Relaxed structures: I-42m Cu2ZnSiTe4(103) on Pnma SnSe(100)

2 cells of Cu2ZnSiTe4(103) on 7 of SnSe(100), with [010] along [011]; the film is strained by +4.3% and −0.3% in the plane and −1.8% along its normal. The learned potential PET-MAD placed the film on the substrate, for up to three pairs of terminations. DFT then relaxed up to 6 Å on each side of the interface, with the rest of the substrate held and the rest of the film rigid, and the same atoms of each slab alone.

The interface (28 Cu, 56 Se, 14 Si, 56 Sn, 56 Te and 14 Zn atoms), relaxed in r2SCAN+rVV10:
224
Lattice="4.1122 4.6081 0 -16.4488 13.8242 0 0 0 57.6" pbc="T T F"
Sn -1.044 4.126 6.508
Sn 3.068 4.126 6.508
Sn -9.269 8.734 6.508
Sn -5.156 8.734 6.508
Sn -1.044 8.734 6.508
Sn -13.381 13.342 6.508
Sn -9.269 13.342 6.508
Se 1.012 2.27 6.813
Se -7.212 6.878 6.813
Se -3.1 6.878 6.813
Se 1.012 6.878 6.813
Se -11.324 11.486 6.813
Se -7.212 11.486 6.813
Se -11.324 16.095 6.813
Se -5.158 4.576 9.21
Se -1.046 4.575 9.21
Se 3.067 4.575 9.21
Se -9.27 9.184 9.21
Se -5.158 9.184 9.21
Se -13.382 13.792 9.21
Se -9.27 13.792 9.21
Sn 1.01 1.81 9.512
Sn -7.215 6.418 9.512
Sn -3.103 6.418 9.512
Sn 1.01 6.418 9.512
Sn -11.327 11.026 9.512
Sn -7.215 11.026 9.512
Sn -11.327 15.634 9.512
Sn -1.028 2.869 12.272
Sn -5.14 7.477 12.272
Sn -1.028 7.477 12.272
Sn -13.365 12.085 12.272
Sn -9.252 12.085 12.272
Sn -5.14 12.085 12.272
Sn -13.365 16.693 12.272
Se -3.084 4.697 12.607
Se 1.028 4.697 12.607
Se -7.196 9.305 12.607
Se -3.084 9.305 12.607
Se -15.421 13.913 12.607
Se -11.309 13.913 12.607
Se -7.196 13.913 12.607
Se -1.028 2.393 14.996
Se -5.14 7.001 14.996
Se -1.028 7.001 14.996
Se -13.365 11.609 14.996
Se -9.252 11.609 14.996
Se -5.14 11.609 14.996
Se -13.365 16.217 14.996
Sn -3.084 5.173 15.332
Sn 1.028 5.173 15.332
Sn -11.309 9.781 15.332
Sn -7.196 9.781 15.332
Sn -3.084 9.781 15.332
Sn -15.421 14.389 15.332
Sn -11.309 14.389 15.332
Sn -1.028 4.043 18.015
Sn 3.084 4.043 18.015
Sn -9.252 8.651 18.015
Sn -5.14 8.651 18.015
Sn -1.028 8.651 18.015
Sn -13.365 13.259 18.015
Sn -9.252 13.259 18.015
Se 1.028 2.215 18.35
Se -7.196 6.824 18.35
Se -3.084 6.824 18.35
Se 1.028 6.824 18.35
Se -11.309 11.432 18.35
Se -7.196 11.432 18.35
Se -11.309 16.04 18.35
Se -5.14 4.519 20.739
Se -1.028 4.519 20.739
Se 3.084 4.519 20.739
Se -9.252 9.128 20.739
Se -5.14 9.128 20.739
Se -13.365 13.736 20.739
Se -9.252 13.736 20.739
Sn 1.028 1.739 21.075
Sn -7.196 6.347 21.075
Sn -3.084 6.347 21.075
Sn 1.028 6.347 21.075
Sn -11.309 10.956 21.075
Sn -7.196 10.956 21.075
Sn -11.309 15.563 21.075
Sn -5.18 7.472 23.539
Sn -13.388 16.733 23.734
Sn -1.028 2.813 23.756
Sn -13.262 12.134 23.798
Sn -9.242 11.997 23.905
Sn -5.109 12.021 23.885
Sn -1.077 7.366 24.015
Se -7.202 9.29 24.014
Se 0.989 4.695 24.065
Se -15.364 13.91 24.089
Se -3.111 4.571 24.172
Se -3.105 9.233 24.188
Se -7.179 13.806 24.245
Se -11.251 13.935 24.281
Se -5.114 6.921 26.175
Se -1.059 2.364 26.465
Se -13.393 16.362 26.466
Se -13.232 11.472 26.576
Se -9.226 11.492 26.577
Se -5.074 11.615 26.656
Sn -15.422 14.468 26.741
Se -1.119 6.88 26.817
Sn -3.011 9.879 26.819
Sn -3.18 5.026 26.87
Sn 1.106 5.006 26.919
Sn -7.185 9.613 26.852
Sn -11.187 9.581 26.957
Sn -11.406 14.516 26.978
Cu -2.367 8.072 28.608
Cu -12.621 12.616 28.633
Te -4.835 7.576 29.391
Te -11.016 16.793 29.466
Te 2.203 5.795 29.933
Te -8.004 10.381 29.934
Zn 0.524 0.649 30.403
Zn -5.558 9.861 30.433
Te -0.902 8.43 30.742
Te -11.148 12.955 30.748
Cu -2.565 3.357 30.937
Cu -8.682 12.544 30.931
Si -5.454 6.249 31.42
Si -11.671 15.392 31.426
Te -14.195 15.799 31.844
Te -3.861 11.226 31.857
Cu 1.627 4.479 32.048
Cu -8.635 9.101 32.06
Te -0.935 4.45 32.492
Te -7.086 13.661 32.497
Zn -1.553 6.998 32.935
Zn -11.852 11.572 32.957
Te -4.196 7.177 33.436
Te -10.396 16.368 33.418
Cu -4.722 9.679 33.723
Cu -15.021 14.271 33.736
Te 2.999 5.259 34.075
Te -7.264 9.875 34.081
Si -1.69 3.091 34.561
Si -7.858 12.307 34.561
Te -0.11 7.888 35.04
Te -10.39 12.496 35.04
Cu -4.875 5.73 35.394
Cu -11.043 14.946 35.394
Te -3.312 10.443 35.738
Te -13.593 15.051 35.738
Zn 2.265 3.798 36.175
Zn -8.015 8.406 36.175
Te -0.409 3.948 36.607
Te -6.577 13.164 36.607
Cu -0.905 6.428 36.99
Cu -11.186 11.036 36.99
Te -3.446 6.666 37.303
Te -9.614 15.883 37.303
Si -4.051 9.107 37.793
Si -14.331 13.715 37.793
Te 3.698 4.688 38.272
Te -6.583 9.296 38.272
Cu -1.068 2.53 38.626
Cu -7.236 11.746 38.626
Te 0.495 7.243 38.97
Te -9.785 11.851 38.97
Zn -4.208 5.206 39.407
Zn -10.376 14.422 39.407
Te -2.77 9.964 39.839
Te -13.05 14.572 39.839
Cu -7.378 7.836 40.222
Cu -13.546 17.052 40.222
Te 0.362 3.466 40.535
Te -5.806 12.683 40.535
Si -0.243 5.907 41.026
Si -10.524 10.515 41.026
Te -2.775 6.096 41.504
Te -8.944 15.312 41.504
Cu -3.429 8.546 41.858
Cu -13.709 13.154 41.858
Te -5.978 8.651 42.203
Te -12.146 17.867 42.203
Zn -0.4 2.006 42.639
Zn -6.569 11.222 42.639
Te 1.037 6.764 43.071
Te -9.243 11.373 43.071
Cu -3.571 4.636 43.455
Cu -9.739 13.852 43.455
Te -1.999 9.483 43.767
Te -12.28 14.091 43.767
Si -6.716 7.315 44.258
Si -12.885 16.532 44.258
Te 1.032 2.896 44.736
Te -5.136 12.113 44.736
Cu 0.379 5.346 45.09
Cu -9.902 9.954 45.09
Te -2.171 5.451 45.435
Te -8.339 14.668 45.435
Zn -2.761 8.022 45.871
Zn -13.042 12.63 45.871
Te -5.424 8.203 46.288
Te -11.593 17.419 46.288
Cu 0.228 1.456 46.736
Cu -5.94 10.672 46.736
Te 1.787 6.284 46.995
Te -8.494 10.892 46.995
Si -2.892 4.113 47.505
Si -9.06 13.329 47.505
Te -1.311 9.004 47.92
Te -11.592 13.612 47.92
Cu -5.992 6.862 48.409
Cu -12.16 16.078 48.409
Te 1.692 2.31 48.677
Te -4.476 11.526 48.677
Zn 0.865 4.873 49.095
Zn -9.416 9.482 49.095
Cu -2.467 7.269 49.284
Cu -12.748 11.877 49.284
Te -1.739 4.884 49.617
Te -7.907 14.1 49.617
Si 0.47 0.611 50.031
Si -5.698 9.828 50.031
Te -4.649 7.665 50.46
Te -10.817 16.881 50.46
Te 2.454 5.691 51.075
Te -7.827 10.299 51.075

The strained slab of I-42m Cu2ZnSiTe4(103) alone (28 Cu, 14 Si, 56 Te and 14 Zn atoms), relaxed in r2SCAN+rVV10:
112
Lattice="4.1122 4.6081 0 -16.4488 13.8242 0 0 0 35.84" pbc="T T F"
Te -5.038 7.439 6.991
Te -11.206 16.655 6.991
Te 2.184 5.672 7.48
Te -8.097 10.28 7.48
Cu -2.755 7.749 7.704
Cu -13.036 12.357 7.705
Zn 0.485 0.581 8.066
Zn -5.684 9.797 8.066
Te -0.657 8.418 8.685
Te -10.937 13.026 8.685
Cu -2.301 3.107 8.771
Cu -8.469 12.323 8.771
Si -5.564 6.214 9.151
Si -11.732 15.43 9.151
Te -3.973 11.167 9.566
Te -14.253 15.775 9.566
Cu 1.725 4.534 9.72
Cu -8.556 9.142 9.72
Te -0.864 4.444 10.291
Te -7.032 13.66 10.291
Zn -1.584 6.96 10.745
Zn -11.865 11.568 10.745
Te -4.264 7.182 11.148
Te -10.432 16.399 11.148
Cu -4.745 9.684 11.508
Cu -15.025 14.292 11.508
Te 2.995 5.262 11.836
Te -7.285 9.87 11.836
Si -1.694 3.097 12.33
Si -7.862 12.313 12.33
Te -0.114 7.894 12.809
Te -10.394 12.502 12.809
Cu -4.879 5.736 13.162
Cu -11.047 14.952 13.162
Te -3.316 10.449 13.507
Te -13.597 15.057 13.507
Zn 2.261 3.804 13.943
Zn -8.019 8.412 13.943
Te -0.413 3.954 14.376
Te -6.581 13.171 14.376
Cu -0.909 6.434 14.759
Cu -11.19 11.042 14.759
Te -3.45 6.673 15.071
Te -9.618 15.889 15.071
Si -4.055 9.113 15.562
Si -14.335 13.721 15.562
Te 3.694 4.694 16.041
Te -6.587 9.302 16.041
Cu -1.072 2.536 16.395
Cu -7.24 11.752 16.395
Te 0.491 7.249 16.739
Te -9.789 11.857 16.739
Zn -4.212 5.212 17.175
Zn -10.38 14.428 17.175
Te -2.774 9.971 17.608
Te -13.055 14.579 17.608
Cu -7.382 7.842 17.991
Cu -13.551 17.058 17.991
Te 0.358 3.473 18.303
Te -5.811 12.689 18.303
Si -0.247 5.913 18.794
Si -10.528 10.521 18.794
Te -2.78 6.103 19.273
Te -8.948 15.319 19.273
Cu -3.433 8.553 19.627
Cu -13.713 13.161 19.627
Te -5.982 8.658 19.971
Te -12.15 17.874 19.971
Zn -0.405 2.012 20.407
Zn -6.573 11.228 20.407
Te 1.033 6.771 20.84
Te -9.247 11.379 20.84
Cu -3.575 4.642 21.223
Cu -9.743 13.859 21.223
Te -2.003 9.489 21.535
Te -12.284 14.097 21.535
Si -6.72 7.322 22.026
Si -12.889 16.538 22.026
Te 1.028 2.903 22.505
Te -5.141 12.119 22.505
Cu 0.375 5.353 22.859
Cu -9.906 9.961 22.859
Te -2.175 5.458 23.203
Te -8.343 14.674 23.203
Zn -2.765 8.028 23.64
Zn -13.046 12.637 23.64
Te -5.428 8.209 24.057
Te -11.597 17.425 24.057
Cu 0.224 1.462 24.505
Cu -5.945 10.678 24.505
Te 1.783 6.29 24.764
Te -8.498 10.898 24.764
Si -2.896 4.12 25.274
Si -9.064 13.336 25.274
Te -1.316 9.011 25.688
Te -11.596 13.618 25.688
Cu -5.996 6.868 26.178
Cu -12.164 16.084 26.178
Te 1.688 2.316 26.446
Te -4.48 11.532 26.446
Zn 0.861 4.88 26.863
Zn -9.42 9.488 26.863
Cu -2.471 7.275 27.052
Cu -12.752 11.883 27.052
Te -1.743 4.89 27.385
Te -7.911 14.106 27.385
Si 0.466 0.618 27.799
Si -5.702 9.834 27.799
Te -4.653 7.671 28.229
Te -10.821 16.887 28.229
Te 2.45 5.698 28.843
Te -7.831 10.306 28.843

The interface (28 Cu, 56 Se, 14 Si, 56 Sn, 56 Te and 14 Zn atoms), relaxed in r2SCAN+rVV10:
224
Lattice="4.1122 4.6081 0 -16.4488 13.8242 0 0 0 60.48" pbc="T T F"
Sn -1.044 4.126 7.894
Sn 3.068 4.126 7.894
Sn -9.269 8.734 7.894
Sn -5.156 8.734 7.894
Sn -1.044 8.734 7.894
Sn -13.381 13.342 7.894
Sn -9.269 13.342 7.894
Se 1.012 2.27 8.199
Se -7.212 6.878 8.199
Se -3.1 6.878 8.199
Se 1.012 6.878 8.199
Se -11.324 11.486 8.199
Se -7.212 11.486 8.199
Se -11.324 16.095 8.199
Se -5.158 4.576 10.596
Se -1.046 4.575 10.596
Se 3.067 4.575 10.596
Se -9.27 9.184 10.596
Se -5.158 9.184 10.596
Se -13.382 13.792 10.596
Se -9.27 13.792 10.596
Sn 1.01 1.81 10.898
Sn -7.215 6.418 10.898
Sn -3.103 6.418 10.898
Sn 1.01 6.418 10.898
Sn -11.327 11.026 10.898
Sn -7.215 11.026 10.898
Sn -11.327 15.634 10.898
Sn -1.028 2.869 13.658
Sn -5.14 7.477 13.658
Sn -1.028 7.477 13.658
Sn -13.365 12.085 13.658
Sn -9.252 12.085 13.658
Sn -5.14 12.085 13.658
Sn -13.365 16.693 13.658
Se -3.084 4.697 13.993
Se 1.028 4.697 13.993
Se -7.196 9.305 13.993
Se -3.084 9.305 13.993
Se -15.421 13.913 13.993
Se -11.309 13.913 13.993
Se -7.196 13.913 13.993
Se -1.028 2.393 16.382
Se -5.14 7.001 16.382
Se -1.028 7.001 16.382
Se -13.365 11.609 16.382
Se -9.252 11.609 16.382
Se -5.14 11.609 16.382
Se -13.365 16.217 16.382
Sn -3.084 5.173 16.718
Sn 1.028 5.173 16.718
Sn -11.309 9.781 16.718
Sn -7.196 9.781 16.718
Sn -3.084 9.781 16.718
Sn -15.421 14.389 16.718
Sn -11.309 14.389 16.718
Sn -1.028 4.043 19.401
Sn 3.084 4.043 19.401
Sn -9.252 8.651 19.401
Sn -5.14 8.651 19.401
Sn -1.028 8.651 19.401
Sn -13.365 13.259 19.401
Sn -9.252 13.259 19.401
Se 1.028 2.215 19.736
Se -7.196 6.824 19.736
Se -3.084 6.824 19.736
Se 1.028 6.824 19.736
Se -11.309 11.432 19.736
Se -7.196 11.432 19.736
Se -11.309 16.04 19.736
Se -5.14 4.519 22.125
Se -1.028 4.519 22.125
Se 3.084 4.519 22.125
Se -9.252 9.128 22.125
Se -5.14 9.128 22.125
Se -13.365 13.736 22.125
Se -9.252 13.736 22.125
Sn 1.028 1.739 22.461
Sn -7.196 6.347 22.461
Sn -3.084 6.347 22.461
Sn 1.028 6.347 22.461
Sn -11.309 10.956 22.461
Sn -7.196 10.956 22.461
Sn -11.309 15.563 22.461
Sn -13.322 12.354 24.74
Sn -0.988 7.55 25.109
Sn -5.105 7.466 25.224
Sn -13.431 16.721 25.234
Sn -1.111 2.981 25.297
Se -3.115 9.37 25.295
Sn -9.285 12.099 25.261
Sn -5.205 12.185 25.284
Se -15.444 13.933 25.407
Se -7.171 9.323 25.537
Se -11.318 13.961 25.544
Se -3.133 4.772 25.558
Se 0.988 4.781 25.585
Se -7.303 13.99 25.74
Se -1.108 7.289 27.855
Se -9.243 11.583 27.927
Se -13.45 16.244 27.91
Se -1.078 2.501 28.029
Se -5.081 7.175 28.002
Sn -2.922 9.857 28.012
Se -5.053 11.627 27.985
Sn -7.149 9.771 28.246
Sn -15.554 14.39 28.163
Sn 0.939 5.354 28.317
Sn -11.131 9.595 28.499
Sn -11.628 14.197 28.49
Sn -2.998 5.505 28.664
Se -13.42 11.339 28.89
Te -3.518 9.532 30.902
Te -13.621 14.391 30.909
Si -2.66 7.13 31.033
Si -13.002 11.969 31.121
Te -0.142 7.077 31.419
Te -10.502 11.688 31.361
Te 3.132 4.572 32.138
Te -7.231 9.175 32.114
Cu 0.657 4.923 32.39
Cu -9.706 9.533 32.358
Zn -6.578 6.648 32.652
Zn -12.789 15.921 32.863
Te -3.978 6.317 33.116
Te -10.154 15.515 33.081
Cu -3.541 3.838 33.449
Cu -9.731 13.015 33.406
Te -0.992 3.651 33.756
Te -7.195 12.85 33.761
Si -6.544 10.416 34.23
Si -0.36 1.221 34.251
Te -4.003 10.244 34.709
Te -14.296 14.824 34.8
Cu -3.369 7.809 35.102
Cu -13.637 12.37 35.077
Te -0.822 7.682 35.439
Te -11.098 12.293 35.433
Zn -0.224 5.109 35.853
Zn -10.517 9.719 35.85
Te 2.445 4.97 36.298
Te -7.836 9.579 36.298
Cu -7.34 7.099 36.682
Cu -13.508 16.315 36.682
Te -4.8 6.86 36.994
Te -10.968 16.076 36.994
Si -4.194 4.42 37.485
Si -10.363 13.636 37.485
Te -1.662 4.23 37.964
Te -7.83 13.447 37.964
Cu -1.009 1.78 38.317
Cu -7.177 10.997 38.317
Te -4.628 10.892 38.662
Te -14.908 15.5 38.662
Zn -4.037 8.321 39.098
Zn -14.318 12.929 39.098
Te -1.363 8.17 39.531
Te -11.643 12.778 39.531
Cu -0.867 5.691 39.914
Cu -11.147 10.299 39.914
Te 1.674 5.452 40.226
Te -8.607 10.06 40.226
Si 2.279 3.011 40.717
Si -8.002 7.62 40.717
Te -5.47 7.43 41.196
Te -11.638 16.646 41.196
Cu -4.816 4.98 41.549
Cu -10.985 14.197 41.549
Te -2.267 4.875 41.894
Te -8.435 14.091 41.894
Zn -1.676 2.304 42.33
Zn -7.845 11.521 42.33
Te 0.998 2.154 42.763
Te -5.17 11.37 42.763
Cu -4.674 8.89 43.146
Cu -14.955 13.499 43.146
Te -2.134 8.652 43.458
Te -12.414 13.26 43.458
Si -1.529 6.211 43.949
Si -11.809 10.819 43.949
Te 1.004 6.022 44.428
Te -9.277 10.63 44.428
Cu 1.657 3.572 44.781
Cu -8.624 8.18 44.781
Te -6.074 8.075 45.126
Te -12.243 17.291 45.126
Zn -5.484 5.504 45.562
Zn -11.652 14.72 45.562
Te -2.809 5.354 45.995
Te -8.977 14.57 45.995
Cu -2.313 2.874 46.378
Cu -8.482 12.09 46.378
Te 0.227 2.636 46.69
Te -5.941 11.852 46.69
Si -5.336 9.411 47.181
Si -15.617 14.019 47.181
Te -2.807 9.237 47.644
Te -13.087 13.845 47.644
Cu -2.174 6.791 48.034
Cu -12.455 11.399 48.034
Te 0.389 6.691 48.366
Te -9.892 11.299 48.366
Zn 1.008 4.121 48.789
Zn -9.273 8.729 48.789
Te -6.623 8.429 49.177
Te -12.792 17.645 49.177
Cu -6.26 5.894 49.804
Cu -12.429 15.11 49.804
Te -3.605 5.894 49.959
Te -9.773 15.11 49.959
Si -2.901 3.468 50.37
Si -9.069 12.684 50.37
Te -0.405 3.003 50.801
Cu -5.379 9.896 50.759
Te -6.574 12.22 50.801
Cu -15.66 14.504 50.759
Zn -2.385 7.764 51.432
Zn -12.665 12.373 51.432
Cu -0.059 5.172 51.799
Cu -10.34 9.78 51.799
Te -3.298 10.046 52.041
Te -13.579 14.654 52.041
Te 0.038 7.473 52.527
Te -10.243 12.081 52.527

The strained slab of I-42m Cu2ZnSiTe4(103) alone (28 Cu, 14 Si, 56 Te and 14 Zn atoms), relaxed in r2SCAN+rVV10:
112
Lattice="4.1122 4.6081 0 -16.4488 13.8242 0 0 0 35.84" pbc="T T F"
Te -3.337 9.709 6.964
Te -13.616 14.316 6.964
Te -0.261 7.049 7.671
Te -10.54 11.657 7.67
Si -2.6 7.692 8.061
Si -12.88 12.298 8.061
Te 3.05 4.634 8.453
Te -7.23 9.243 8.452
Cu 0.588 4.995 8.808
Cu -9.692 9.603 8.807
Zn -6.851 6.699 8.99
Zn -13.019 15.915 8.989
Te -4.133 6.28 9.408
Te -10.301 15.496 9.408
Cu -3.571 3.784 9.731
Cu -9.739 13.001 9.73
Te -1.042 3.652 10.116
Te -7.21 12.868 10.115
Si -0.403 1.218 10.584
Si -6.571 10.434 10.583
Te -4.051 10.256 11.089
Te -14.331 14.864 11.089
Cu -3.408 7.784 11.364
Cu -13.688 12.392 11.364
Te -0.853 7.699 11.773
Te -11.133 12.307 11.772
Zn -0.255 5.127 12.201
Zn -10.535 9.735 12.201
Te 2.418 4.991 12.636
Te -7.862 9.6 12.636
Cu -7.366 7.12 13.019
Cu -13.535 16.336 13.019
Te -4.826 6.881 13.332
Te -10.994 16.098 13.332
Si -4.221 4.441 13.822
Si -10.389 13.657 13.822
Te -1.689 4.252 14.301
Te -7.857 13.468 14.301
Cu -1.036 1.802 14.655
Cu -7.204 11.018 14.655
Te 1.514 1.696 14.999
Te -4.654 10.913 14.999
Zn -4.064 8.342 15.436
Zn -14.344 12.95 15.436
Te -1.389 8.191 15.868
Te -11.67 12.799 15.868
Cu -0.893 5.712 16.252
Cu -11.174 10.32 16.252
Te 1.647 5.473 16.564
Te -8.633 10.081 16.564
Si 2.252 3.032 17.055
Si -8.028 7.641 17.055
Te -5.496 7.451 17.533
Te -11.664 16.668 17.533
Cu -4.843 5.001 17.887
Cu -11.011 14.218 17.887
Te -2.293 4.896 18.232
Te -8.462 14.112 18.232
Zn -1.703 2.325 18.668
Zn -7.871 11.542 18.668
Te 0.972 2.175 19.1
Te -5.197 11.391 19.1
Cu -4.701 8.912 19.484
Cu -14.981 13.52 19.484
Te -2.16 8.673 19.796
Te -12.441 13.281 19.796
Si -1.555 6.232 20.287
Si -11.836 10.84 20.287
Te 0.977 6.043 20.765
Te -9.303 10.651 20.765
Cu 1.63 3.593 21.119
Cu -8.65 8.201 21.119
Te -6.101 8.096 21.464
Te -12.269 17.312 21.464
Zn -5.51 5.525 21.9
Zn -11.678 14.742 21.9
Te -2.836 5.375 22.333
Te -9.004 14.591 22.333
Cu -2.34 2.895 22.716
Cu -8.508 12.111 22.716
Te 0.201 2.657 23.028
Te -5.968 11.873 23.028
Si -5.363 9.432 23.519
Si -15.643 14.04 23.519
Te -2.833 9.258 23.982
Te -13.114 13.866 23.982
Cu -2.201 6.812 24.372
Cu -12.481 11.42 24.372
Te 0.362 6.712 24.704
Te -9.918 11.32 24.704
Zn 0.981 4.142 25.126
Zn -9.3 8.75 25.126
Te -6.65 8.45 25.515
Te -12.818 17.666 25.515
Cu -6.287 5.915 26.142
Cu -12.455 15.131 26.142
Te -3.631 5.915 26.296
Te -9.8 15.131 26.296
Si -2.928 3.489 26.708
Si -9.096 12.705 26.708
Te -0.432 3.024 27.139
Cu -5.406 9.917 27.097
Te -6.6 12.241 27.139
Cu -15.686 14.525 27.097
Zn -2.411 7.785 27.77
Zn -12.691 12.393 27.77
Cu -0.086 5.193 28.137
Cu -10.366 9.801 28.137
Te -3.325 10.067 28.379
Te -13.605 14.675 28.379
Te 0.011 7.494 28.865
Te -10.269 12.102 28.865
